Relaxed structures from a DFT study of Sn on Al's site at the 1/2⟨110⟩ 60° dislocation in Al (Fm-3m)

They can include metastable forms and reference structures, such as a clean host or a free molecule. Learned potentials proposed many of the starting structures, and made any amorphous part.

The defect in the dipole's cell (Al629Sn), relaxed in PBEsol with the first 429 atoms held:
630
Lattice="43.3893 0 -0.7098 1.2841 27.7781 0.7352 0 0 8.5178" pbc="T T T"
Al 25.912 0.876 -0.267
Al 20.826 1.059 -0.305
Al 22.583 3.271 -0.233
Al 24.313 5.518 -0.17
Al 21.109 7.94 -0.125
Al 22.811 10.21 -0.08
Al 24.48 12.485 -0.044
Al 26.127 14.764 -0.018
Al 29.335 19.42 0.063
Al 27.115 21.808 0.186
Al 3.698 10.674 0.251
Al 32.484 21.824 0.323
Al 28.861 24.051 0.342
Al 23.665 24.211 0.286
Al 25.457 26.413 0.371
Al 30.59 26.328 0.469
Al 34.118 24.101 0.629
Al 2.873 1.386 0.794
Al 4.491 3.717 0.83
Al 37.713 21.954 0.808
Al 39.265 24.295 0.781
Al 44.328 24.488 0.819
Al 41.233 19.77 0.943
Al 42.745 22.14 0.854
Al 8.019 1.49 0.991
Al 23.372 0.953 1.127
Al 18.273 1.177 1.109
Al 13.153 1.408 1.09
Al 9.747 3.768 1.118
Al 6.125 5.994 1.135
Al 36.403 19.545 1.119
Al 25.104 3.194 1.203
Al 20.053 3.373 1.179
Al 14.944 3.61 1.175
Al 21.814 5.596 1.242
Al 16.768 5.804 1.251
Al 11.492 6.012 1.274
Al 23.559 7.853 1.292
Al 18.676 8.045 1.302
Al 13.914 8.303 1.338
Al 9.278 8.399 1.398
Al 20.391 10.314 1.353
Al 15.6 10.571 1.396
Al 22.07 12.585 1.393
Al 17.28 12.84 1.433
Al 23.725 14.857 1.426
Al 31.666 19.453 1.421
Al 10.841 10.766 1.463
Al 12.485 13.056 1.479
Al 18.94 15.113 1.468
Al 14.131 15.335 1.505
Al 9.285 15.421 1.545
Al 25.39 17.122 1.455
Al 20.624 17.385 1.509
Al 15.8 17.611 1.541
Al 27.021 19.411 1.516
Al 2.543 26.828 1.519
Al 4.59 8.361 1.597
Al 6.091 10.733 1.584
Al 7.673 13.087 1.55
Al 4.438 15.35 1.617
Al 1.169 17.57 1.647
Al 6.042 17.709 1.586
Al 10.927 17.733 1.557
Al 22.338 19.655 1.564
Al 2.744 19.945 1.594
Al 17.502 19.881 1.586
Al 12.593 20.028 1.586
Al 7.667 20.05 1.58
Al 29.827 21.796 1.633
Al 24.432 21.901 1.617
Al 19.306 22.127 1.638
Al 4.342 22.299 1.57
Al 14.298 22.302 1.631
Al 9.317 22.37 1.6
Al 5.97 24.639 1.578
Al 7.621 26.969 1.622
Al 2.851 12.971 1.67
Al 26.252 24.1 1.717
Al 21.102 24.333 1.704
Al 16.026 24.549 1.694
Al 10.992 24.67 1.651
Al 12.698 26.944 1.728
Al 28.019 26.343 1.823
Al 22.895 26.523 1.777
Al 17.784 26.762 1.766
Al 31.489 24.067 1.857
Al 35.144 21.873 2.079
Al 36.709 24.197 2.152
Al 41.802 24.394 2.223
Al 5.437 1.463 2.298
Al 43.678 19.864 2.326
Al 40.24 22.048 2.268
Al 7.12 3.751 2.441
Al 42.132 17.473 2.403
Al 38.805 19.665 2.425
Al 20.826 1.059 2.534
Al 15.714 1.298 2.523
Al 10.59 1.477 2.476
Al 25.912 0.876 2.572
Al 22.583 3.271 2.606
Al 17.508 3.488 2.596
Al 12.357 3.721 2.583
Al 24.312 5.518 2.669
Al 19.304 5.694 2.663
Al 14.176 5.92 2.684
Al 8.78 6.023 2.666
Al 21.109 7.94 2.714
Al 16.274 8.166 2.736
Al 34.022 19.457 2.706
Al 11.592 8.408 2.785
Al 22.811 10.21 2.76
Al 17.988 10.436 2.791
Al 13.221 10.698 2.846
Al 24.48 12.485 2.796
Al 19.672 12.708 2.832
Al 26.127 14.764 2.822
Al 27.771 17.053 2.838
Al 6.946 8.365 2.88
Al 8.466 10.761 2.934
Al 14.886 12.964 2.875
Al 10.078 13.096 2.929
Al 21.332 14.981 2.868
Al 16.541 15.235 2.907
Al 11.711 15.399 2.942
Al 23.012 17.25 2.905
Al 18.22 17.507 2.947
Al 29.335 19.42 2.902
Al 5.264 13.044 3.023
Al 6.861 15.402 2.995
Al 3.602 17.651 3.031
Al 8.484 17.739 2.988
Al 13.367 17.689 2.969
Al 24.698 19.518 2.963
Al 19.935 19.776 2.998
Al 5.204 20.01 3.003
Al 15.051 19.967 3.008
Al 10.131 20.057 3.002
Al 27.115 21.808 3.026
Al 1.852 22.226 2.984
Al 6.83 22.35 3.002
Al 11.806 22.353 3.037
Al 3.457 24.572 2.968
Al 8.481 24.676 3.034
Al 5.082 26.911 2.983
Al 3.698 10.674 3.091
Al 2.017 15.271 3.087
Al 21.842 22.017 3.05
Al 16.796 22.224 3.058
Al 23.665 24.211 3.125
Al 18.557 24.448 3.121
Al 13.506 24.626 3.097
Al 10.161 26.978 3.105
Al 32.484 21.824 3.162
Al 28.861 24.051 3.181
Al 25.457 26.413 3.21
Al 20.337 26.644 3.191
Al 15.237 26.868 3.173
Al 30.59 26.328 3.308
Al 34.118 24.101 3.468
Al 2.873 1.386 3.633
Al 37.713 21.954 3.647
Al 39.265 24.295 3.62
Al 4.491 3.717 3.669
Al 42.745 22.14 3.694
Al 44.328 24.488 3.658
Al 8.019 1.49 3.83
Al 41.233 19.77 3.782
Al 18.273 1.177 3.948
Al 13.153 1.408 3.929
Al 23.372 0.953 3.966
Al 25.104 3.194 4.042
Al 20.053 3.373 4.018
Al 14.944 3.61 4.014
Al 9.747 3.768 3.958
Al 6.125 5.994 3.974
Al 36.403 19.545 3.958
Al 21.814 5.596 4.082
Al 16.768 5.804 4.09
Al 11.492 6.012 4.114
Al 23.559 7.853 4.131
Al 18.676 8.045 4.142
Al 13.914 8.303 4.177
Al 9.278 8.399 4.238
Al 20.391 10.314 4.192
Al 15.6 10.571 4.235
Al 22.07 12.585 4.233
Al 10.841 10.766 4.302
Al 17.28 12.84 4.272
Al 12.485 13.056 4.318
Al 23.725 14.857 4.265
Al 18.94 15.113 4.308
Al 14.131 15.335 4.344
Al 25.39 17.122 4.294
Al 20.624 17.385 4.349
Al 31.666 19.453 4.26
Al 4.59 8.361 4.436
Al 6.091 10.733 4.423
Al 7.673 13.087 4.389
Al 9.285 15.421 4.384
Al 15.8 17.611 4.38
Al 6.042 17.709 4.425
Al 10.927 17.733 4.397
Al 27.021 19.411 4.355
Al 22.338 19.655 4.403
Al 2.744 19.945 4.433
Al 17.502 19.881 4.426
Al 12.593 20.028 4.425
Al 7.667 20.05 4.419
Al 4.342 22.299 4.409
Al 9.317 22.37 4.44
Al 5.97 24.639 4.417
Al 2.543 26.828 4.358
Al 2.851 12.971 4.509
Al 4.438 15.35 4.456
Al 1.169 17.57 4.487
Al 29.827 21.796 4.472
Al 24.432 21.901 4.456
Al 19.306 22.127 4.477
Al 14.298 22.302 4.47
Al 21.102 24.333 4.543
Al 16.026 24.549 4.533
Al 10.992 24.67 4.49
Al 7.621 26.969 4.461
Al 26.252 24.1 4.556
Al 22.895 26.523 4.617
Al 17.784 26.762 4.605
Al 12.698 26.944 4.567
Al 31.489 24.067 4.696
Al 28.019 26.343 4.662
Al 35.144 21.873 4.918
Al 36.709 24.197 4.991
Al 5.437 1.463 5.137
Al 40.24 22.048 5.107
Al 41.802 24.394 5.062
Al 42.132 17.473 5.243
Al 43.678 19.864 5.165
Al 10.59 1.477 5.316
Al 7.12 3.751 5.281
Al 38.805 19.665 5.265
Al 25.912 0.876 5.411
Al 20.826 1.059 5.374
Al 15.714 1.298 5.362
Al 22.583 3.271 5.445
Al 17.508 3.488 5.436
Al 12.357 3.721 5.422
Al 24.312 5.518 5.508
Al 19.304 5.694 5.502
Al 14.176 5.92 5.523
Al 8.78 6.023 5.506
Al 34.022 19.457 5.545
Al 21.109 7.94 5.553
Al 16.274 8.166 5.576
Al 11.592 8.408 5.624
Al 22.811 10.21 5.599
Al 17.988 10.436 5.63
Al 24.48 12.485 5.635
Al 6.946 8.365 5.72
Al 13.221 10.698 5.685
Al 19.672 12.708 5.671
Al 14.886 12.964 5.714
Al 26.127 14.764 5.661
Al 21.332 14.981 5.707
Al 16.541 15.235 5.746
Al 27.771 17.053 5.677
Al 23.012 17.25 5.744
Al 29.335 19.42 5.742
Al 8.466 10.761 5.773
Al 10.078 13.096 5.768
Al 6.861 15.402 5.835
Al 11.711 15.399 5.781
Al 18.22 17.507 5.787
Al 8.484 17.739 5.827
Al 13.367 17.689 5.809
Al 24.698 19.518 5.802
Al 19.935 19.776 5.837
Al 5.204 20.01 5.842
Al 15.051 19.967 5.847
Al 10.131 20.057 5.841
Al 1.852 22.226 5.823
Al 6.83 22.35 5.841
Al 3.457 24.572 5.807
Al 5.082 26.911 5.823
Al 3.698 10.674 5.93
Al 5.264 13.044 5.863
Al 2.017 15.271 5.926
Al 3.602 17.651 5.871
Al 27.115 21.808 5.865
Al 21.842 22.017 5.889
Al 16.796 22.224 5.897
Al 11.806 22.353 5.877
Al 13.506 24.626 5.936
Al 8.481 24.676 5.873
Al 10.161 26.978 5.945
Al 32.484 21.824 6.002
Al 28.861 24.051 6.02
Al 23.665 24.211 5.965
Al 18.557 24.448 5.96
Al 25.457 26.413 6.049
Al 20.337 26.644 6.031
Al 15.237 26.868 6.012
Al 30.59 26.328 6.147
Al 34.118 24.101 6.307
Al 2.873 1.386 6.472
Al 4.491 3.717 6.508
Al 37.713 21.954 6.486
Al 42.745 22.14 6.533
Al 39.265 24.295 6.459
Al 44.328 24.488 6.497
Al 41.233 19.77 6.622
Al 8.019 1.49 6.669
Al 23.372 0.953 6.806
Al 18.273 1.177 6.787
Al 13.153 1.408 6.769
Al 9.747 3.768 6.797
Al 6.125 5.994 6.814
Al 36.403 19.545 6.797
Al 25.104 3.194 6.882
Al 20.053 3.373 6.858
Al 14.944 3.61 6.853
Al 21.814 5.596 6.921
Al 16.768 5.804 6.929
Al 11.493 6.012 6.953
Al 23.559 7.853 6.971
Al 18.676 8.045 6.981
Al 13.914 8.303 7.016
Al 20.391 10.314 7.032
Al 9.278 8.399 7.077
Al 15.6 10.571 7.074
Al 10.841 10.766 7.142
Al 22.07 12.585 7.072
Al 17.28 12.84 7.112
Al 23.725 14.857 7.105
Al 18.94 15.113 7.147
Al 25.39 17.122 7.134
Al 31.666 19.453 7.1
Al 7.673 13.087 7.228
Al 12.485 13.056 7.157
Al 14.131 15.335 7.183
Al 9.285 15.421 7.223
Al 20.624 17.385 7.188
Al 15.8 17.611 7.219
Al 10.927 17.733 7.236
Al 27.021 19.411 7.194
Al 22.338 19.655 7.243
Al 4.342 22.299 7.248
Al 2.543 26.828 7.197
Al 4.59 8.361 7.275
Al 6.091 10.733 7.262
Al 2.851 12.971 7.348
Al 4.438 15.35 7.295
Al 1.169 17.57 7.326
Al 6.042 17.709 7.265
Al 2.744 19.945 7.273
Al 17.502 19.881 7.265
Al 12.593 20.028 7.264
Al 7.667 20.05 7.258
Al 29.827 21.796 7.312
Al 24.432 21.901 7.295
Al 19.306 22.127 7.316
Al 14.298 22.302 7.31
Al 9.317 22.37 7.279
Al 5.97 24.639 7.256
Al 10.992 24.67 7.33
Al 7.621 26.969 7.301
Al 26.252 24.1 7.396
Al 21.102 24.333 7.382
Al 16.026 24.549 7.372
Al 17.784 26.762 7.445
Al 12.698 26.944 7.406
Al 31.489 24.067 7.536
Al 28.019 26.343 7.502
Al 22.895 26.523 7.456
Al 35.144 21.873 7.758
Al 36.709 24.197 7.831
Al 40.24 22.048 7.947
Al 41.802 24.394 7.901
Al 5.437 1.463 7.977
Al 43.678 19.864 8.005
Al 7.12 3.751 8.12
Al 42.132 17.473 8.082
Al 38.805 19.665 8.104
Al 15.714 1.298 8.202
Al 10.59 1.477 8.155
Al 17.508 3.488 8.275
Al 12.357 3.721 8.262
Al 19.304 5.694 8.341
Al 8.78 6.023 8.345
Al 14.176 5.92 8.362
Al 16.274 8.166 8.415
Al 34.022 19.457 8.385
Al 11.592 8.408 8.464
Al 17.988 10.436 8.47
Al 13.221 10.698 8.524
Al 19.672 12.708 8.511
Al 21.332 14.981 8.546
Al 27.771 17.053 8.516
Al 6.946 8.365 8.559
Al 8.466 10.761 8.613
Al 14.886 12.964 8.553
Al 10.078 13.096 8.607
Al 16.541 15.235 8.586
Al 11.711 15.399 8.621
Al 23.012 17.25 8.583
Al 18.22 17.507 8.626
Al 13.367 17.689 8.648
Al 24.698 19.518 8.641
Al 3.457 24.572 8.647
Al 5.264 13.044 8.702
Al 6.861 15.402 8.674
Al 3.602 17.651 8.71
Al 8.484 17.739 8.667
Al 19.935 19.776 8.677
Al 5.204 20.01 8.681
Al 15.051 19.967 8.687
Al 10.131 20.057 8.68
Al 21.842 22.017 8.728
Al 1.852 22.226 8.663
Al 16.796 22.224 8.737
Al 6.83 22.35 8.681
Al 11.806 22.353 8.716
Al 8.481 24.676 8.713
Al 5.082 26.911 8.662
Al 2.017 15.271 8.766
Al 18.557 24.448 8.8
Al 13.506 24.626 8.776
Al 10.161 26.978 8.784
Al 20.337 26.644 8.87
Al 15.237 26.868 8.852
Al 42.294 10.457 -0.291
Al 39.011 12.648 -0.265
Al 30.987 0.847 -0.161
Al 27.613 3.147 -0.189
Al 40.802 8.048 -0.182
Al 37.441 10.244 -0.195
Al 36.068 0.981 -0.055
Al 32.638 3.177 -0.115
Al 37.687 3.301 -0.055
Al 29.28 5.444 -0.136
Al 34.269 5.52 -0.11
Al 39.277 5.666 -0.093
Al 26.011 7.793 -0.125
Al 30.909 7.767 -0.108
Al 35.865 7.869 -0.075
Al 27.677 10.09 -0.097
Al 32.552 10.121 -0.116
Al 29.321 12.402 -0.084
Al 34.163 12.501 -0.145
Al 30.935 14.738 -0.088
Al 41.162 1.182 -0.002
Al 42.743 3.519 -0.03
Al 2.215 8.272 0.344
Al 0.906 5.861 0.652
Al 35.736 26.428 0.668
Al 40.85 26.624 0.754
Al 42.993 15.173 1.013
Al 39.719 17.367 1.042
Al 41.423 12.76 1.094
Al 38.173 14.953 1.139
Al 28.447 0.84 1.194
Al 43.215 8.152 1.167
Al 39.871 10.346 1.183
Al 36.595 12.55 1.211
Al 34.913 17.151 1.212
Al 33.527 0.903 1.318
Al 30.125 3.14 1.266
Al 35.154 3.243 1.335
Al 26.797 5.465 1.263
Al 31.777 5.466 1.3
Al 36.774 5.574 1.324
Al 41.779 5.764 1.323
Al 28.458 7.764 1.3
Al 33.385 7.813 1.3
Al 38.343 7.948 1.264
Al 25.241 10.133 1.332
Al 30.112 10.086 1.314
Al 34.996 10.186 1.269
Al 31.74 12.429 1.307
Al 33.341 14.795 1.28
Al 38.621 1.068 1.394
Al 40.212 3.413 1.369
Al 26.898 12.422 1.359
Al 28.532 14.725 1.373
Al 30.144 17.06 1.368
Al 1.304 10.571 1.762
Al 33.171 26.353 2.001
Al 1.904 3.619 2.148
Al 38.297 26.525 2.142
Al 0.318 1.286 2.16
Al 3.468 5.944 2.217
Al 43.392 26.729 2.198
Al 43.833 12.871 2.448
Al 42.292 10.456 2.544
Al 40.582 15.064 2.493
Al 37.314 17.252 2.537
Al 27.613 3.147 2.648
Al 40.797 8.049 2.641
Al 39.012 12.65 2.573
Al 35.761 14.859 2.628
Al 30.987 0.847 2.677
Al 32.638 3.177 2.723
Al 29.281 5.444 2.698
Al 34.271 5.521 2.74
Al 39.275 5.665 2.731
Al 26.011 7.793 2.715
Al 30.908 7.768 2.713
Al 35.867 7.877 2.654
Al 27.678 10.09 2.745
Al 32.553 10.12 2.709
Al 37.443 10.247 2.653
Al 34.165 12.499 2.677
Al 32.518 17.092 2.72
Al 36.067 0.979 2.781
Al 41.162 1.182 2.84
Al 37.687 3.297 2.765
Al 42.743 3.519 2.812
Al 29.321 12.401 2.758
Al 30.935 14.737 2.754
Al 2.216 8.272 3.184
Al 0.906 5.862 3.493
Al 35.736 26.428 3.506
Al 40.85 26.625 3.594
Al 41.426 12.763 3.931
Al 42.993 15.174 3.852
Al 39.719 17.369 3.881
Al 28.445 0.839 4.033
Al 43.208 8.152 4.005
Al 39.887 10.358 4.02
Al 36.597 12.573 4.047
Al 38.175 14.959 3.978
Al 30.119 3.136 4.104
Al 26.799 5.466 4.102
Al 31.752 5.456 4.135
Al 36.79 5.517 4.123
Al 28.464 7.763 4.138
Al 33.322 7.802 4.103
Al 38.397 7.961 4.068
Al 34.988 10.243 4.074
Al 31.748 12.421 4.147
Al 33.343 14.788 4.118
Al 34.913 17.148 4.051
Al 33.524 0.898 4.155
Al 38.618 1.073 4.234
Al 35.15 3.225 4.172
Al 40.203 3.419 4.209
Al 41.767 5.767 4.163
Al 25.241 10.133 4.171
Al 30.122 10.082 4.154
Al 26.899 12.422 4.199
Al 28.532 14.725 4.213
Al 30.144 17.06 4.208
Al 1.302 10.571 4.601
Al 33.171 26.352 4.84
Al 0.318 1.287 5
Al 1.904 3.62 4.987
Al 38.296 26.525 4.981
Al 43.393 26.729 5.038
Al 3.468 5.944 5.057
Al 43.832 12.871 5.288
Al 40.585 15.069 5.333
Al 42.294 10.457 5.386
Al 39.022 12.669 5.413
Al 37.314 17.252 5.377
Al 30.98 0.84 5.517
Al 27.613 3.147 5.488
Al 29.278 5.444 5.54
Sn 35.861 7.866 5.55
Al 40.794 8.051 5.488
Al 37.486 10.321 5.485
Al 34.169 12.497 5.524
Al 35.76 14.861 5.47
Al 36.067 0.98 5.623
Al 32.616 3.153 5.563
Al 37.68 3.305 5.614
Al 34.203 5.446 5.574
Al 39.255 5.677 5.576
Al 26.012 7.793 5.554
Al 30.912 7.764 5.561
Al 27.68 10.089 5.583
Al 32.572 10.107 5.554
Al 29.323 12.4 5.596
Al 30.937 14.736 5.592
Al 32.519 17.091 5.558
Al 41.16 1.183 5.678
Al 42.739 3.521 5.65
Al 2.214 8.272 6.023
Al 0.903 5.862 6.331
Al 35.736 26.428 6.346
Al 40.849 26.626 6.433
Al 42.994 15.173 6.692
Al 39.719 17.368 6.721
Al 43.209 8.152 6.845
Al 41.427 12.763 6.774
Al 38.174 14.958 6.82
Al 28.445 0.838 6.874
Al 30.118 3.135 6.947
Al 26.799 5.466 6.942
Al 39.889 10.354 6.865
Al 36.595 12.572 6.894
Al 34.913 17.149 6.891
Al 33.524 0.899 6.998
Al 35.151 3.226 7.016
Al 40.203 3.419 7.046
Al 31.751 5.454 6.982
Al 36.791 5.521 7.042
Al 41.768 5.767 7
Al 28.465 7.764 6.979
Al 33.322 7.8 7.015
Al 38.402 7.955 6.978
Al 25.241 10.133 7.01
Al 30.122 10.082 6.991
Al 34.983 10.245 6.985
Al 26.899 12.422 7.037
Al 31.748 12.421 6.984
Al 33.343 14.788 6.958
Al 30.144 17.06 7.047
Al 38.618 1.074 7.073
Al 28.532 14.725 7.051
Al 1.303 10.571 7.441
Al 33.171 26.353 7.68
Al 0.318 1.286 7.837
Al 1.904 3.619 7.826
Al 38.297 26.526 7.821
Al 3.469 5.944 7.896
Al 43.393 26.729 7.877
Al 43.833 12.871 8.128
Al 40.582 15.064 8.173
Al 37.314 17.252 8.217
Al 35.761 14.859 8.312
Al 32.518 17.092 8.398

The defect in the perfect supercell (Al242Sn), relaxed in PBEsol with the first 39 atoms held:
243
Lattice="22.1298 0 1.4196 12.2943 20.8642 1.4196 0 0 8.5178" pbc="T T T"
Al 7.377 6.955 1.42
Al 9.016 9.273 1.42
Al 8.196 4.637 2.839
Al 9.836 6.955 2.839
Al 6.557 9.273 2.839
Al 11.475 9.273 2.839
Al 18.032 11.591 2.839
Al 22.949 11.591 2.839
Al 19.671 13.91 2.839
Al 21.31 16.228 2.839
Al 7.377 6.955 4.259
Al 9.016 9.273 4.259
Al 20.491 11.591 4.259
Al 25.408 11.591 4.259
Al 22.13 13.91 4.259
Al 8.196 4.637 5.679
Al 9.836 6.955 5.679
Al 6.557 9.273 5.679
Al 11.475 9.273 5.679
Al 18.032 11.591 5.679
Al 22.949 11.591 5.679
Al 19.671 13.91 5.679
Al 21.31 16.228 5.679
Al 7.377 6.955 7.098
Al 9.016 9.273 7.098
Al 20.491 11.591 7.098
Al 25.408 11.591 7.098
Al 22.13 13.91 7.098
Al 8.196 4.637 8.518
Al 9.836 6.955 8.518
Al 6.557 9.273 8.518
Al 11.475 9.273 8.518
Al 18.032 11.591 8.518
Al 22.949 11.591 8.518
Al 19.671 13.91 8.518
Al 21.31 16.228 8.518
Al 20.491 11.591 9.937
Al 25.408 11.591 9.937
Al 22.13 13.91 9.937
Al 0.08 -0.002 0.038
Al 2.492 -0.001 1.429
Al 7.381 0 1.419
Al 12.281 0.001 1.42
Al 4.107 2.322 1.422
Al 9.015 2.32 1.419
Al 13.926 2.321 1.419
Al 5.74 4.641 1.421
Al 10.653 4.639 1.419
Al 15.568 4.642 1.418
Al 12.292 6.956 1.419
Al 17.207 6.968 1.42
Al 13.933 9.273 1.42
Al 10.656 11.586 1.42
Al 15.574 11.591 1.42
Al 12.3 13.896 1.421
Al 13.938 16.222 1.419
Al 17.132 0 1.456
Al 18.824 2.394 1.456
Al 4.938 -0.001 2.84
Al 9.83 0 2.839
Al 14.72 0.001 2.848
Al 1.643 2.319 2.84
Al 6.562 2.321 2.839
Al 11.468 2.322 2.838
Al 16.372 2.331 2.847
Al 21.309 2.315 2.835
Al 3.281 4.639 2.839
Al 13.107 4.642 2.838
Al 22.95 4.639 2.84
Al 18.02 4.667 2.848
Al 4.919 6.957 2.84
Al 14.748 6.959 2.838
Al 19.671 6.966 2.841
Al 24.591 6.957 2.841
Al 16.39 9.279 2.839
Al 21.312 9.277 2.84
Al 26.229 9.274 2.839
Al 8.195 11.588 2.84
Al 13.117 11.585 2.84
Al 27.866 11.589 2.84
Al 9.836 13.898 2.842
Al 14.758 13.905 2.838
Al 24.586 13.908 2.84
Al 29.503 13.9 2.841
Al 11.487 16.197 2.848
Al 16.399 16.222 2.838
Al 26.221 16.221 2.841
Al 31.143 16.203 2.841
Al 13.135 18.532 2.848
Al 18.038 18.543 2.838
Al 22.945 18.545 2.839
Al 27.846 18.536 2.841
Al 19.671 -0.001 2.896
Al 32.812 18.47 2.875
Al 2.492 -0.001 4.251
Al 7.382 0 4.259
Al 12.275 0.001 4.259
Al 17.19 0.006 4.259
Al 4.108 2.323 4.257
Al 9.015 2.32 4.259
Al 13.917 2.326 4.259
Al 18.838 2.336 4.258
Al 5.741 4.64 4.259
Al 10.652 4.639 4.259
Al 15.561 4.65 4.259
Al 20.492 4.638 4.259
Al 12.292 6.957 4.259
Al 17.205 6.974 4.259
Al 22.131 6.959 4.259
Al 13.933 9.274 4.259
Al 18.851 9.279 4.259
Al 23.771 9.274 4.259
Al 10.655 11.585 4.259
Al 15.574 11.591 4.259
Al 12.302 13.89 4.259
Al 17.215 13.907 4.259
Al 27.046 13.907 4.26
Al 13.946 16.214 4.26
Al 18.854 16.225 4.259
Al 23.765 16.225 4.259
Al 28.686 16.225 4.26
Al 15.59 18.538 4.259
Al 20.491 18.545 4.259
Al 25.398 18.542 4.261
Al 30.327 18.547 4.254
Al 12.316 20.858 4.26
Al 0.08 0 5.643
Al 19.672 0.001 5.622
Al 4.931 -0.001 5.679
Al 9.831 0 5.679
Al 14.721 0.001 5.67
Al 1.661 2.328 5.677
Al 6.561 2.32 5.679
Al 11.468 2.322 5.68
Al 16.372 2.332 5.67
Al 21.309 2.317 5.684
Al 3.286 4.644 5.677
Al 13.107 4.643 5.68
Al 22.95 4.639 5.678
Al 18.02 4.668 5.67
Al 4.92 6.957 5.678
Al 14.749 6.959 5.68
Al 19.671 6.966 5.676
Al 24.59 6.957 5.677
Al 16.39 9.279 5.679
Al 21.312 9.276 5.678
Al 26.229 9.273 5.679
Al 8.195 11.588 5.678
Al 13.116 11.585 5.679
Al 27.866 11.59 5.678
Al 9.836 13.898 5.677
Al 14.759 13.905 5.68
Al 24.587 13.908 5.678
Al 29.506 13.905 5.679
Al 11.487 16.197 5.67
Al 16.4 16.222 5.681
Al 26.226 16.225 5.679
Al 31.144 16.226 5.679
Al 13.134 18.533 5.672
Al 18.038 18.543 5.68
Al 22.944 18.544 5.679
Al 27.863 18.545 5.678
Al 32.798 18.528 5.68
Al 2.488 0.003 7.099
Al 7.38 0 7.099
Al 12.281 0.001 7.098
Al 17.132 0.002 7.061
Al 4.11 2.322 7.099
Al 9.015 2.32 7.098
Al 13.926 2.321 7.098
Al 18.824 2.394 7.062
Al 5.74 4.64 7.099
Al 10.653 4.639 7.099
Al 15.569 4.642 7.099
Al 20.494 4.661 7.096
Al 12.292 6.956 7.099
Al 17.207 6.968 7.097
Al 22.134 6.964 7.097
Al 13.932 9.273 7.098
Al 18.851 9.278 7.098
Al 23.771 9.276 7.098
Al 10.655 11.587 7.098
Al 15.574 11.591 7.098
Al 12.3 13.896 7.098
Al 17.215 13.908 7.099
Al 27.046 13.908 7.097
Al 13.938 16.223 7.1
Al 18.854 16.226 7.099
Al 23.766 16.224 7.097
Al 28.686 16.225 7.097
Al 15.58 18.544 7.099
Al 20.492 18.545 7.099
Al 25.399 18.543 7.096
Al 30.328 18.549 7.103
Al 4.931 -0.001 8.518
Al 9.832 0.001 8.518
Sn 19.671 0 8.518
Al 1.66 2.329 8.52
Al 6.56 2.32 8.518
Al 11.47 2.322 8.517
Al 16.392 2.319 8.518
Al 21.361 2.391 8.519
Al 3.286 4.644 8.521
Al 13.111 4.639 8.518
Al 18.025 4.665 8.518
Al 22.966 4.661 8.519
Al 4.92 6.958 8.519
Al 14.75 6.959 8.517
Al 19.671 6.967 8.518
Al 24.596 6.964 8.519
Al 16.391 9.278 8.518
Al 21.311 9.277 8.518
Al 26.229 9.275 8.518
Al 8.195 11.587 8.518
Al 13.116 11.586 8.518
Al 27.866 11.589 8.517
Al 9.836 13.897 8.518
Al 14.757 13.905 8.519
Al 24.586 13.907 8.517
Al 29.502 13.9 8.516
Al 11.482 16.2 8.518
Al 16.395 16.225 8.518
Al 26.22 16.221 8.515
Al 31.143 16.204 8.516
Al 13.115 18.545 8.518
Al 18.036 18.543 8.519
Al 22.946 18.545 8.517
Al 27.846 18.536 8.515
Al 32.812 18.47 8.482
Al 20.493 4.66 9.94
Al 22.134 6.965 9.94
Al 18.851 9.277 9.938
Al 23.771 9.276 9.938
Al 17.215 13.908 9.937
Al 27.041 13.901 9.937
Al 18.854 16.226 9.937
Al 23.766 16.224 9.937
Al 28.67 16.204 9.937
Al 15.58 18.543 9.938
Al 20.491 18.546 9.938
Al 25.397 18.543 9.936
Al 30.275 18.474 9.937
Al 27.019 20.862 9.937
